Relaxed surfaces of SiCa2 (Fm-3m)

Miller indices refer to the conventional cell with roughly a = 7.2 Å. A slab's termination, or an adsorbate's site, needn't be the most stable one. Unless it was free, the lattice is the bulk crystal's, which may come from another functional.

A (111) slab (8 Ca and 4 Si atoms), relaxed in r2SCAN:
12
Lattice="5.0628 0 0 -2.5314 4.3845 0 0 0 29.4882" pbc="T T F"
Ca 2.531 1.462 7.538
Si 0 0 8.519
Ca 0 2.923 9.578
Ca 0 0 11.64
Si 0 2.923 12.677
Ca 2.531 1.462 13.71
Ca 0 2.923 15.778
Si 2.531 1.462 16.811
Ca 0 0 17.849
Ca 2.531 1.462 19.91
Si 0 0 20.969
Ca 0 2.923 21.95

A (331) slab (18 Ca and 9 Si atoms), relaxed in r2SCAN:
27
Lattice="5.0628 0 0 2.5314 11.0342 0 0 0 28.9821" pbc="T T F"
Ca 2.531 1.915 7.571
Si 5.063 0.184 8.021
Ca 5.063 9.618 8.312
Ca 5.063 5.672 9.193
Si 2.531 4.09 9.635
Ca 5.063 2.313 10.075
Ca 2.531 9.896 10.764
Si 5.063 8.12 11.072
Ca 2.531 6.399 11.579
Ca 2.531 2.914 12.491
Si 5.063 1.163 12.922
Ca 5.063 10.46 13.236
Ca 5.063 6.96 14.028
Si 2.531 5.227 14.491
Ca 5.063 3.494 14.954
Ca 2.531 11.027 15.746
Si 5.063 9.29 16.06
Ca 2.531 7.54 16.491
Ca 2.531 4.055 17.403
Si 5.063 2.334 17.91
Ca 2.531 0.557 18.218
Ca 5.063 8.141 18.907
Si 2.531 6.364 19.347
Ca 5.063 4.782 19.789
Ca 5.063 0.835 20.67
Si 5.063 10.269 20.961
Ca 2.531 8.538 21.411

A (110) slab (24 Ca and 12 Si atoms), relaxed in r2SCAN:
36
Lattice="5.0628 0 0 0 14.3198 0 0 0 30.2085" pbc="T T F"
Ca 2.531 5.426 7.607
Ca 2.531 8.894 7.607
Si 0 7.16 7.668
Ca 0 1.994 10.051
Si 2.531 3.619 10.085
Ca 0 5.439 10.106
Ca 0 8.88 10.106
Si 2.531 10.701 10.085
Ca 0 12.325 10.051
Si 0 0 12.449
Ca 2.531 1.796 12.538
Ca 2.531 12.524 12.538
Ca 2.531 5.376 12.608
Ca 2.531 8.944 12.608
Si 0 7.16 12.653
Ca 0 1.784 15.104
Si 2.531 3.527 15.104
Ca 0 5.353 15.104
Ca 0 8.966 15.104
Si 2.531 10.793 15.104
Ca 0 12.536 15.104
Ca 2.531 5.376 17.601
Si 0 7.16 17.556
Ca 2.531 8.944 17.601
Ca 2.531 1.796 17.671
Ca 2.531 12.524 17.671
Si 0 0 17.759
Si 2.531 3.619 20.123
Ca 0 5.439 20.103
Ca 0 8.88 20.103
Si 2.531 10.701 20.123
Ca 0 1.994 20.158
Ca 0 12.325 20.158
Si 0 7.16 22.541
Ca 2.531 5.426 22.601
Ca 2.531 8.894 22.601
